Relaxed structures from a DFT study of a Si vacancy near the interface of SiO2 on the polar faces of 4H-SiC

They can include metastable forms and reference structures, such as a clean host or a free molecule. Learned potentials proposed many of the starting structures, and made any amorphous part.

A periodic cell (C91H8O63Si119, charge -2), relaxed in r2SCAN:
281
Lattice="11.0972 0 0 -0.4268 11.089 0 -0.8096 0.6209 25.9901" pbc="T T T"
C 4.059 4.621 0.505
C 4.933 1.624 0.645
C 3.163 7.607 0.611
C 7.966 1.024 0.732
C 0.972 5.286 0.724
C 6.156 6.846 0.69
C 8.275 9.011 0.692
C 10.854 0.094 0.755
C 1.89 2.365 0.756
C 10.02 3.033 0.779
C 7.036 3.872 0.769
C 9.183 6.05 0.808
C 0.183 8.271 0.796
C 5.306 9.8 0.776
C 2.32 10.544 0.756
Si 3.628 2.883 1.242
Si 2.753 5.837 1.176
Si 6.601 2.157 1.348
Si 5.74 5.111 1.294
Si 7.853 7.304 1.349
Si 4.875 8.068 1.328
Si 1.895 8.801 1.343
Si 7.036 10.303 1.275
Si 1.463 0.644 1.382
Si 0.61 3.561 1.385
Si 8.741 4.299 1.389
Si -0.225 6.568 1.435
Si 9.984 9.482 1.375
Si 4.038 11.027 1.363
Si 9.638 1.346 1.495
C 2.758 5.823 3.12
C 6.603 2.128 3.23
C 3.629 2.877 3.161
C 5.736 5.089 3.189
C 7.881 7.299 3.226
C 4.883 8.051 3.208
C 1.912 8.785 3.225
C 7.041 10.291 3.188
C 4.043 11.016 3.237
C 1.475 0.648 3.257
C 9.61 1.365 3.325
C 0.627 3.587 3.256
C 8.743 4.333 3.256
C -0.216 6.551 3.282
C 10.005 9.501 3.251
Si 2.349 4.104 3.826
Si 4.458 6.32 3.829
Si 6.598 8.55 3.843
Si 6.18 0.407 3.871
Si 3.193 1.156 3.865
Si 0.217 1.873 3.928
Si 8.307 2.608 3.896
Si 5.32 3.363 3.851
Si 10.453 4.822 3.894
Si 7.446 5.573 3.858
Si 1.504 7.052 3.854
Si 9.588 7.784 3.892
Si 3.614 9.286 3.871
Si 0.624 10.005 3.885
Si 8.733 10.729 3.906
C 5.33 3.352 5.745
C 2.358 4.099 5.726
C 7.455 5.572 5.74
C 4.469 6.319 5.724
C 1.508 7.05 5.738
C 6.602 8.542 5.734
C 6.184 0.39 5.757
C 3.198 1.146 5.76
C 0.21 1.872 5.796
C 8.309 2.603 5.767
C 10.456 4.825 5.763
C 9.596 7.784 5.765
C 3.62 9.28 5.757
C 0.63 10.006 5.77
C 8.734 10.729 5.78
Si 1.494 0.643 6.416
Si 9.586 1.367 6.408
Si 6.604 2.107 6.401
Si 3.629 2.867 6.399
Si 0.654 3.605 6.389
Si 8.74 4.335 6.379
Si 5.746 5.086 6.374
Si 2.777 5.818 6.388
Si -0.201 6.556 6.377
Si 7.878 7.304 6.379
Si 4.899 8.044 6.39
Si 1.919 8.776 6.398
Si 10.02 9.506 6.416
Si 7.029 10.251 6.419
Si 4.053 10.999 6.411
C 8.747 4.326 8.236
C 5.748 5.082 8.241
C -0.19 6.56 8.236
C 7.881 7.306 8.24
C 1.499 0.646 8.293
C 9.586 1.36 8.274
C 6.607 2.09 8.28
C 3.635 2.86 8.286
C 0.664 3.605 8.253
C 2.777 5.814 8.266
C 4.904 8.041 8.27
C 1.92 8.777 8.27
C 10.023 9.51 8.289
C 7.034 10.247 8.302
C 4.059 10.993 8.298
Si 9.186 6.083 8.834
Si 1.93 2.379 8.936
Si 10.059 3.082 8.857
Si 7.013 3.829 8.857
Si 4.055 4.588 8.93
Si 1.072 5.327 8.921
Si 6.182 6.805 8.916
Si 3.199 7.54 8.925
Si 0.214 8.277 8.917
Si 8.309 9.014 8.948
Si 2.354 10.497 8.933
Si -0.644 11.239 8.927
Si 7.889 0.867 8.98
Si 4.905 1.626 8.965
Si 5.337 9.754 8.97
C 10.083 3.068 10.7
C 7.011 3.814 10.698
C 9.193 6.08 10.651
C 1.935 2.39 10.831
C 4.062 4.59 10.823
C 1.075 5.325 10.817
C 6.182 6.803 10.782
C 3.197 7.545 10.786
C 0.21 8.275 10.794
C 8.32 9.003 10.832
C 2.357 10.503 10.811
C -0.639 11.252 10.804
C 7.899 0.851 10.918
C 4.908 1.63 10.881
C 5.343 9.756 10.865
Si 8.764 4.331 11.109
Si 1.503 0.654 11.422
Si 5.799 5.081 11.409
Si -0.247 6.539 11.419
Si 1.92 8.769 11.432
Si 10.032 9.518 11.422
Si 9.622 1.412 11.467
Si 6.636 2.134 11.494
Si 3.631 2.889 11.512
Si 0.632 3.611 11.461
Si 2.791 5.837 11.469
Si 7.897 7.25 11.461
Si 4.911 8.027 11.531
Si 4.06 10.972 11.509
Si 7.042 10.148 11.618
C 8.782 4.281 12.825
C 8.02 7.133 13.224
C 1.512 0.671 13.275
C 5.85 5.072 13.277
C -0.232 6.532 13.319
C 4.808 8.032 13.315
C 1.881 8.798 13.298
C 10.038 9.564 13.277
C 9.666 1.502 13.405
C 6.648 2.171 13.422
C 0.612 3.634 13.404
C 2.821 5.837 13.364
C 4.053 10.976 13.414
C 3.615 2.915 13.467
C 7.128 10.337 13.649
Si 10.225 4.795 13.844
Si 7.693 5.452 13.758
Si 9.552 7.782 13.819
Si 8.399 2.877 13.898
Si 4.622 6.369 13.899
Si 1.466 7.062 13.89
Si 0.644 10.026 13.892
Si 3.204 1.139 13.96
Si 0.285 1.902 13.981
Si 5.377 3.43 13.972
Si 2.285 4.206 14.034
Si 3.612 9.164 13.992
Si 8.877 10.889 13.956
Si 6.169 0.447 14.051
O 7.113 9.284 14.756
C 8.772 4.394 15.146
H 1.306 7.141 15.339
O 9.427 7.998 15.456
O 0.725 10.223 15.545
O 2.994 1.054 15.598
O 5.508 3.635 15.618
O 4.797 6.187 15.559
O 3.328 8.954 15.642
O 9.003 10.703 15.603
O 5.947 0.511 15.657
O 0.463 1.689 15.652
O 2.021 4.486 15.668
Si 8.398 9.199 15.839
Si 1.563 0.571 16.198
H 8.769 4.447 16.232
Si 5.183 4.943 16.511
H 10.358 1.724 17.066
Si 2.409 5.163 17.088
O 2.43 6.779 17.135
Si 3.072 8.277 17.084
Si 6.148 0.816 17.198
O 7.403 1.825 17.346
O 3.887 4.604 17.439
O 8.234 8.942 17.419
O 6.261 5.304 17.672
O 1.676 0.48 17.811
O 4.836 1.563 17.801
O 4.525 8.207 17.794
O 9.993 1.602 17.956
O 5.96 10.487 17.963
O 2.114 9.157 18.079
O 1.498 4.618 18.325
Si 8.579 2.217 18.374
O 8.69 3.838 18.523
O 8.865 6.565 18.632
Si 5.497 9.11 18.689
Si 8.239 8.064 18.766
Si 1.5 10.396 18.915
Si 4.526 2.29 19.207
O 6.673 8.104 19.167
Si 5.842 5.11 19.259
O 2.957 2.636 19.356
Si 8.653 5.169 19.447
O 5.437 3.566 19.51
O 0.083 10.118 19.628
Si 1.851 3.759 19.656
H 4.798 6.019 19.721
O 8.136 1.525 19.778
O 9.017 8.78 19.982
O 4.754 9.565 20.039
O 7.195 5.31 20.137
O 0.48 3.076 20.194
O 2.478 10.764 20.183
O 4.968 1.217 20.333
O 9.764 4.968 20.611
Si 10.048 9.768 20.71
Si 4.023 10.826 20.698
O 2.404 4.702 20.892
Si 8.652 1.233 21.269
Si -0.57 3.695 21.271
O 9.242 11.054 21.29
O 9.481 2.56 21.726
O 1.037 6.754 21.744
O -0.367 9.007 21.978
O 7.346 0.973 22.219
Si 1.622 5.301 22.178
O 4.492 10.725 22.253
O 0.356 4.297 22.488
Si 0.138 7.68 22.72
Si 5.623 11.557 23.076
O 9.943 6.803 23.199
O 2.499 5.554 23.522
O 5.242 1.606 23.864
O 1.09 7.997 24.006
O 8.844 4.449 24.1
O 4.042 3.699 24.205
O 9.783 2.018 24.309
O 5.067 5.973 24.306
O 3.913 8.152 24.256
O 6.658 8.244 24.27
O 2.414 10.118 24.342
O 8.707 10.363 24.326
O 6.164 10.656 24.293
O 0.006 11.209 24.33
O 2.62 1.569 24.363
Si 9.592 5.873 24.468
Si 3.652 5.181 24.608
Si 4.063 2.21 24.758
Si 5.307 7.499 24.815
Si 2.421 8.555 24.751
Si 7.308 9.665 24.831
Si 1.504 11.306 24.909
Si 9.638 11.608 24.883
Si 8.815 3.107 25.044
O 7.467 2.119 25.322
O -0.088 5.675 25.276
O 8.54 6.749 25.347
H 1.002 2.997 25.651
H 6.258 4.479 25.665
H -0.644 8.845 25.692
H 4.465 10.435 25.674

A periodic cell (C91H8O63Si119, charge -2), relaxed in r2SCAN:
281
Lattice="11.0972 0 0 -0.4268 11.089 0 -0.8096 0.6209 25.9901" pbc="T T T"
C 4.064 4.614 0.49
C 4.938 1.608 0.615
C 3.174 7.613 0.63
C 7.954 1.031 0.721
C 1.88 2.366 0.742
C 0.968 5.286 0.715
C 6.155 6.848 0.695
C 8.269 9.017 0.686
C 2.313 10.546 0.743
C 10.845 0.097 0.753
C 10.004 3.039 0.771
C 7.027 3.876 0.771
C 9.178 6.053 0.803
C 0.178 8.275 0.791
C 5.301 9.799 0.766
Si 3.626 2.875 1.21
Si 2.752 5.836 1.157
Si 6.589 2.159 1.337
Si 5.733 5.115 1.289
Si 7.849 7.31 1.342
Si 4.876 8.071 1.33
Si 1.891 8.804 1.334
Si 7.028 10.308 1.257
Si 4.03 11.026 1.345
Si 1.454 0.646 1.367
Si 0.599 3.564 1.37
Si 8.731 4.304 1.382
Si -0.231 6.571 1.424
Si 9.976 9.486 1.366
Si 9.627 1.352 1.48
C 3.609 2.88 3.142
C 2.739 5.826 3.111
C 1.456 0.653 3.246
C 6.581 2.136 3.222
C 0.606 3.593 3.247
C 5.716 5.097 3.185
C 7.865 7.306 3.222
C 4.868 8.058 3.209
C 1.892 8.791 3.22
C 9.987 9.506 3.246
C 7.022 10.299 3.177
C 4.023 11.021 3.225
C 9.589 1.373 3.315
C 8.724 4.342 3.252
C -0.233 6.557 3.276
Si 3.171 1.162 3.847
Si 5.295 3.371 3.833
Si 2.328 4.108 3.81
Si 7.425 5.58 3.849
Si 4.434 6.326 3.817
Si 1.484 7.057 3.844
Si 6.58 8.557 3.831
Si 6.157 0.414 3.853
Si 0.197 1.881 3.912
Si 8.284 2.617 3.882
Si 10.433 4.829 3.885
Si 9.569 7.79 3.883
Si 3.592 9.293 3.858
Si 0.604 10.012 3.874
Si 8.713 10.736 3.891
C 6.149 0.401 5.741
C 3.162 1.158 5.747
C 5.291 3.365 5.729
C 2.322 4.109 5.719
C 7.422 5.581 5.735
C 4.432 6.328 5.716
C 1.473 7.059 5.735
C 6.571 8.551 5.725
C 3.585 9.29 5.747
C 0.181 1.884 5.783
C 8.277 2.616 5.758
C 10.424 4.836 5.76
C 9.566 7.794 5.761
C 0.599 10.017 5.763
C 8.704 10.741 5.768
Si 1.459 0.655 6.406
Si 9.559 1.38 6.387
Si 6.564 2.123 6.374
Si 3.59 2.877 6.385
Si 0.619 3.615 6.383
Si 8.707 4.346 6.371
Si 5.707 5.095 6.356
Si 2.739 5.828 6.379
Si -0.236 6.566 6.373
Si 7.844 7.314 6.364
Si 4.862 8.054 6.369
Si 1.883 8.786 6.389
Si 9.988 9.518 6.403
Si 6.995 10.263 6.396
Si 4.015 11.012 6.389
C 6.553 2.115 8.246
C 8.706 4.342 8.238
C 5.696 5.097 8.229
C -0.239 6.572 8.242
C 7.835 7.32 8.23
C 1.449 0.657 8.291
C 9.554 1.377 8.251
C 3.584 2.872 8.277
C 0.616 3.617 8.257
C 2.726 5.826 8.268
C 4.855 8.052 8.251
C 1.872 8.787 8.269
C 9.981 9.522 8.281
C 6.988 10.268 8.277
C 4.006 11.009 8.276
Si 6.964 3.846 8.836
Si 9.135 6.1 8.831
Si 7.848 0.907 8.92
Si 4.855 1.639 8.942
Si 1.88 2.389 8.934
Si 10.011 3.091 8.861
Si 4.002 4.597 8.92
Si 1.019 5.337 8.927
Si 6.133 6.818 8.886
Si 3.151 7.553 8.912
Si 0.164 8.289 8.919
Si 8.265 9.034 8.921
Si 5.282 9.773 8.928
Si 2.303 10.51 8.924
Si -0.696 11.25 8.926
C 10.02 3.076 10.718
C 6.951 3.839 10.676
C 9.127 6.103 10.667
C 7.847 0.915 10.805
C 1.871 2.396 10.834
C 3.997 4.599 10.818
C 1.007 5.336 10.836
C 6.122 6.814 10.759
C 3.14 7.554 10.789
C 0.149 8.285 10.806
C 8.255 9.031 10.805
C 5.276 9.773 10.812
C 2.293 10.512 10.804
C -0.707 11.254 10.815
C 4.847 1.64 10.858
Si 8.698 4.343 11.11
Si 1.436 0.657 11.427
Si 5.734 5.085 11.387
Si -0.313 6.556 11.443
Si 7.821 7.289 11.407
Si 1.861 8.783 11.433
Si 9.961 9.522 11.444
Si 9.543 1.405 11.484
Si 6.579 2.151 11.452
Si 3.568 2.889 11.506
Si 0.567 3.611 11.48
Si 2.726 5.843 11.471
Si 4.865 8.047 11.466
Si 6.98 10.261 11.487
Si 3.998 10.981 11.487
C 8.719 4.295 12.831
C 7.943 7.115 13.22
C 1.44 0.66 13.278
C 5.775 5.056 13.253
C 4.74 7.993 13.286
C 1.834 8.789 13.302
C 9.961 9.538 13.319
C 7.011 10.421 13.29
C 6.581 2.182 13.361
C 0.532 3.615 13.434
C 2.738 5.846 13.369
C -0.351 6.541 13.359
C 3.991 10.972 13.396
C 9.555 1.433 13.462
C 3.547 2.904 13.459
Si 7.59 5.402 13.802
Si 8.317 2.847 13.894
Si 10.15 4.783 13.877
Si 4.561 6.319 13.918
Si 1.385 7.07 13.924
Si 9.453 7.826 13.931
Si 0.572 10.025 13.909
Si 6.147 0.412 13.967
Si 3.139 1.125 13.962
Si 0.193 1.856 14.015
Si 5.314 3.402 13.95
Si 3.565 9.194 14.02
Si 8.639 10.732 13.995
Si 2.221 4.186 14.055
C 8.665 4.379 15.152
H 1.247 7.145 15.376
O 4.799 6.149 15.545
O 9.228 7.941 15.536
O 6.029 0.572 15.574
O 2.948 1.009 15.593
O 5.5 3.618 15.576
O 3.327 8.941 15.633
O 0.646 10.197 15.553
O 8.629 10.505 15.628
O 0.427 1.641 15.674
O 2.012 4.462 15.682
Si 1.535 0.521 16.238
H 8.633 4.424 16.237
Si 8.409 9.069 16.409
Si 5.212 4.909 16.512
O 6.882 8.71 16.704
Si 6.266 0.931 17.118
H 10.407 1.685 17.051
Si 2.446 5.134 17.105
O 2.506 6.743 17.096
Si 3.191 8.234 17.106
O 7.488 1.997 17.273
O 3.922 4.564 17.427
O 6.331 5.238 17.628
O 4.931 1.672 17.704
O 4.662 8.165 17.707
O 9.198 9.04 17.842
O 1.273 11.484 17.833
O 10.035 1.505 17.927
O 6.19 10.697 17.921
O 2.156 9.074 18.042
Si 5.963 9.06 18.214
O 1.553 4.575 18.342
Si 8.666 2.214 18.355
O 8.892 3.821 18.517
O 9.15 6.503 18.712
Si 1.618 10.308 18.934
Si 8.642 8.035 18.989
O 7.047 8.166 19.122
Si 4.636 2.273 19.177
Si 5.961 5.099 19.24
O 3.057 2.602 19.363
O 5.495 3.58 19.532
Si 8.819 5.121 19.476
Si 1.939 3.709 19.667
H 4.96 6.065 19.679
O 5.099 9.531 19.686
O 8.22 1.533 19.762
O 0.25 10.058 19.761
O 7.331 5.272 20.089
O 2.723 10.645 20.075
O 5.131 1.154 20.221
O 0.582 3.005 20.214
O 9.308 8.497 20.389
Si 4.329 10.67 20.446
O 9.855 4.881 20.697
O 2.462 4.689 20.887
Si -0.863 9.715 20.867
Si 8.731 1.177 21.243
Si -0.465 3.603 21.306
O 9.308 10.987 21.271
O 9.598 2.461 21.75
O 1.072 6.722 21.785
O 4.717 10.557 22.05
O 7.432 0.952 22.211
Si 1.675 5.264 22.179
O -0.126 9.11 22.197
O 0.454 4.22 22.522
Si 0.218 7.662 22.788
Si 5.669 11.48 22.97
O 9.975 6.822 23.211
O 2.564 5.501 23.516
O 5.177 1.485 23.729
O 8.828 4.46 24.088
O 1.154 7.868 24.106
O 4.166 3.677 24.217
O 9.749 2.025 24.324
O 5.103 5.978 24.312
O 3.943 8.172 24.273
O 6.681 8.238 24.279
O 2.383 10.1 24.325
O 8.722 10.357 24.332
O 6.179 10.658 24.271
O -0.001 11.249 24.325
O 2.62 1.579 24.357
Si 9.592 5.877 24.456
Si 3.708 5.15 24.6
Si 4.1 2.164 24.7
Si 5.327 7.503 24.817
Si 2.451 8.549 24.775
Si 7.314 9.669 24.818
Si 1.5 11.311 24.888
Si 9.629 11.619 24.879
Si 8.78 3.121 25.032
O 7.413 2.154 25.31
O -0.101 5.637 25.279
O 8.548 6.755 25.346
H 0.983 2.996 25.637
H 6.248 4.485 25.667
H -0.653 8.85 25.686
H 4.465 10.43 25.663

A periodic cell (C91H8O63Si119, charge -1, net moment 1 μB), relaxed in r2SCAN:
281
Lattice="11.0972 0 0 -0.4268 11.089 0 -0.8096 0.6209 25.9901" pbc="T T T"
C 4.058 4.625 0.506
C 4.931 1.628 0.646
C 3.161 7.611 0.611
C 7.965 1.028 0.733
C 0.971 5.29 0.725
C 6.154 6.85 0.691
C 8.275 9.015 0.694
C 10.853 0.098 0.756
C 1.889 2.369 0.758
C 10.018 3.037 0.781
C 7.034 3.876 0.771
C 9.182 6.054 0.81
C 0.181 8.275 0.798
C 5.305 9.804 0.777
C 2.319 10.548 0.757
Si 3.627 2.887 1.239
Si 2.752 5.841 1.173
Si 6.599 2.161 1.346
Si 5.739 5.116 1.292
Si 7.852 7.308 1.347
Si 4.873 8.072 1.325
Si 1.894 8.805 1.34
Si 7.035 10.307 1.272
Si 1.461 0.648 1.38
Si 0.609 3.565 1.383
Si 8.74 4.303 1.387
Si -0.226 6.572 1.434
Si 9.983 9.486 1.374
Si 4.036 11.031 1.361
Si 9.636 1.35 1.494
C 2.756 5.827 3.123
C 6.601 2.133 3.232
C 3.627 2.882 3.163
C 5.734 5.094 3.191
C 7.879 7.303 3.228
C 4.881 8.055 3.209
C 1.91 8.789 3.227
C 7.04 10.295 3.19
C 4.042 11.02 3.238
C 1.474 0.652 3.258
C 9.608 1.37 3.327
C 0.625 3.592 3.259
C 8.741 4.338 3.258
C -0.217 6.555 3.284
C 10.004 9.505 3.254
Si 5.319 3.368 3.847
Si 2.348 4.108 3.824
Si 4.456 6.324 3.826
Si 6.596 8.554 3.839
Si 6.178 0.411 3.867
Si 3.192 1.16 3.862
Si 0.216 1.878 3.925
Si 8.305 2.613 3.893
Si 10.452 4.827 3.892
Si 7.445 5.577 3.856
Si 1.503 7.056 3.852
Si 9.586 7.788 3.889
Si 3.613 9.29 3.867
Si 0.623 10.009 3.882
Si 8.732 10.733 3.903
C 5.328 3.357 5.746
C 2.356 4.103 5.729
C 7.454 5.577 5.743
C 4.467 6.323 5.726
C 1.506 7.054 5.741
C 6.601 8.546 5.736
C 6.182 0.396 5.758
C 3.196 1.151 5.762
C 0.209 1.876 5.798
C 8.308 2.609 5.771
C 10.454 4.83 5.766
C 9.595 7.789 5.768
C 3.618 9.285 5.758
C 0.629 10.011 5.772
C 8.733 10.735 5.782
Si 1.493 0.648 6.412
Si 9.586 1.373 6.403
Si 6.601 2.112 6.396
Si 3.627 2.871 6.395
Si 0.652 3.609 6.386
Si 8.739 4.34 6.377
Si 5.743 5.089 6.368
Si 2.775 5.822 6.384
Si -0.203 6.56 6.374
Si 7.876 7.309 6.372
Si 4.896 8.049 6.382
Si 1.917 8.78 6.393
Si 10.019 9.511 6.41
Si 7.027 10.256 6.412
Si 4.051 11.004 6.405
C 8.746 4.333 8.245
C 5.745 5.085 8.244
C -0.194 6.564 8.241
C 7.878 7.312 8.243
C 1.497 0.65 8.295
C 9.586 1.366 8.277
C 6.605 2.096 8.281
C 3.633 2.864 8.289
C 0.662 3.609 8.257
C 2.776 5.818 8.27
C 4.902 8.046 8.269
C 1.919 8.781 8.273
C 10.022 9.515 8.292
C 7.031 10.254 8.302
C 4.057 10.998 8.298
Si 9.182 6.09 8.828
Si 1.929 2.383 8.933
Si 10.057 3.087 8.856
Si 7.011 3.832 8.855
Si 4.052 4.59 8.927
Si 1.072 5.33 8.917
Si 6.176 6.807 8.902
Si 3.198 7.545 8.919
Si 0.214 8.282 8.912
Si 8.308 9.023 8.935
Si 2.353 10.501 8.929
Si -0.644 11.245 8.922
Si 7.888 0.875 8.969
Si 4.902 1.63 8.961
Si 5.334 9.76 8.96
C 10.078 3.076 10.707
C 7.01 3.816 10.703
C 9.19 6.087 10.663
C 1.933 2.394 10.834
C 4.061 4.593 10.828
C 1.073 5.329 10.819
C 6.178 6.802 10.778
C 3.199 7.547 10.789
C 0.211 8.28 10.796
C 8.318 9.009 10.835
C 2.358 10.506 10.812
C -0.639 11.256 10.807
C 7.899 0.859 10.913
C 4.906 1.632 10.884
C 5.343 9.758 10.862
Si 8.758 4.332 11.111
Si 1.505 0.658 11.419
Si 5.795 5.076 11.407
Si -0.239 6.545 11.41
Si 7.887 7.256 11.393
Si 1.924 8.774 11.428
Si 10.039 9.525 11.418
Si 9.623 1.415 11.462
Si 6.631 2.133 11.493
Si 3.628 2.889 11.514
Si 0.632 3.613 11.461
Si 2.79 5.839 11.467
Si 4.91 8.029 11.517
Si 4.059 10.975 11.507
Si 7.04 10.171 11.595
C 8.782 4.297 12.833
C 8.068 7.082 13.205
C 1.518 0.674 13.274
C 5.844 5.064 13.284
C -0.248 6.532 13.316
C 4.837 8.017 13.314
C 1.895 8.795 13.297
C 10.051 9.57 13.282
C 9.669 1.505 13.406
C 6.65 2.162 13.428
C 0.61 3.636 13.409
C 2.813 5.84 13.367
C 4.06 10.971 13.417
C 3.613 2.914 13.472
C 7.141 10.326 13.613
Si 7.663 5.392 13.806
Si 9.602 7.816 13.845
Si 8.399 2.863 13.899
Si 10.229 4.789 13.856
Si 4.613 6.356 13.909
Si 1.465 7.068 13.896
Si 0.664 10.035 13.896
Si 3.209 1.136 13.966
Si 0.292 1.901 13.987
Si 5.371 3.415 13.984
Si 2.283 4.205 14.045
Si 3.627 9.163 14.002
Si 8.876 10.894 13.957
Si 6.177 0.431 14.056
O 7.182 9.207 14.669
C 8.76 4.379 15.157
H 1.287 7.145 15.342
O 9.433 7.991 15.468
O 0.726 10.225 15.545
O 2.999 1.048 15.6
O 5.514 3.633 15.623
O 4.804 6.18 15.56
O 3.338 8.941 15.641
O 8.978 10.703 15.605
O 5.979 0.463 15.663
O 0.469 1.687 15.652
O 2.01 4.49 15.671
Si 8.399 9.196 15.847
Si 1.568 0.571 16.21
H 8.742 4.425 16.243
Si 5.179 4.937 16.525
H 10.37 1.739 17.089
Si 2.4 5.16 17.099
O 2.428 6.778 17.125
Si 3.075 8.274 17.094
Si 6.158 0.798 17.208
O 7.415 1.808 17.338
O 3.878 4.597 17.434
O 8.209 8.921 17.411
O 6.258 5.304 17.676
O 1.679 0.479 17.817
O 4.842 1.554 17.787
O 4.53 8.198 17.793
O 9.995 1.59 17.969
O 5.963 10.472 17.978
O 2.118 9.162 18.074
O 1.494 4.613 18.331
Si 8.578 2.209 18.381
O 8.686 3.833 18.507
O 8.862 6.555 18.624
Si 5.493 9.097 18.706
Si 8.233 8.05 18.774
Si 1.499 10.393 18.924
Si 4.53 2.277 19.199
O 6.669 8.089 19.178
O 2.964 2.635 19.344
Si 5.849 5.098 19.269
Si 8.66 5.157 19.444
O 5.449 3.55 19.493
O 0.078 10.113 19.62
Si 1.855 3.751 19.664
H 4.8 6 19.732
O 8.127 1.524 19.782
O 9.019 8.777 19.971
O 4.738 9.547 20.047
O 7.205 5.297 20.139
O 0.488 3.06 20.198
O 2.473 10.76 20.19
O 4.972 1.2 20.318
O 9.777 4.955 20.599
Si 10.046 9.763 20.709
Si 4.019 10.818 20.706
O 2.409 4.697 20.893
Si 8.649 1.229 21.273
Si -0.562 3.684 21.273
O 9.235 11.048 21.283
O 9.483 2.554 21.724
O 1.037 6.75 21.742
O -0.367 9.002 21.973
O 7.344 0.971 22.222
Si 1.623 5.3 22.18
O 4.492 10.726 22.256
O 0.36 4.292 22.488
Si 0.14 7.677 22.719
Si 5.622 11.558 23.082
O 9.943 6.802 23.197
O 2.499 5.556 23.522
O 5.24 1.608 23.865
O 1.091 7.998 24.003
O 8.841 4.452 24.101
O 4.043 3.702 24.206
O 9.78 2.021 24.309
O 5.068 5.976 24.308
O 3.913 8.156 24.256
O 6.659 8.246 24.271
O 2.413 10.122 24.342
O 8.706 10.366 24.327
O 6.162 10.659 24.299
O 0.004 11.212 24.331
O 2.618 1.574 24.365
Si 9.591 5.876 24.468
Si 3.653 5.184 24.607
Si 2.421 8.558 24.748
Si 4.061 2.213 24.757
Si 5.307 7.502 24.814
Si 7.309 9.667 24.831
Si 1.502 11.31 24.907
Si 9.637 11.612 24.883
Si 8.813 3.11 25.044
O 7.466 2.121 25.324
O -0.088 5.677 25.278
O 8.541 6.754 25.349
H 1 3.001 25.652
H 6.257 4.484 25.666
H -0.646 8.848 25.693
H 4.464 10.439 25.675
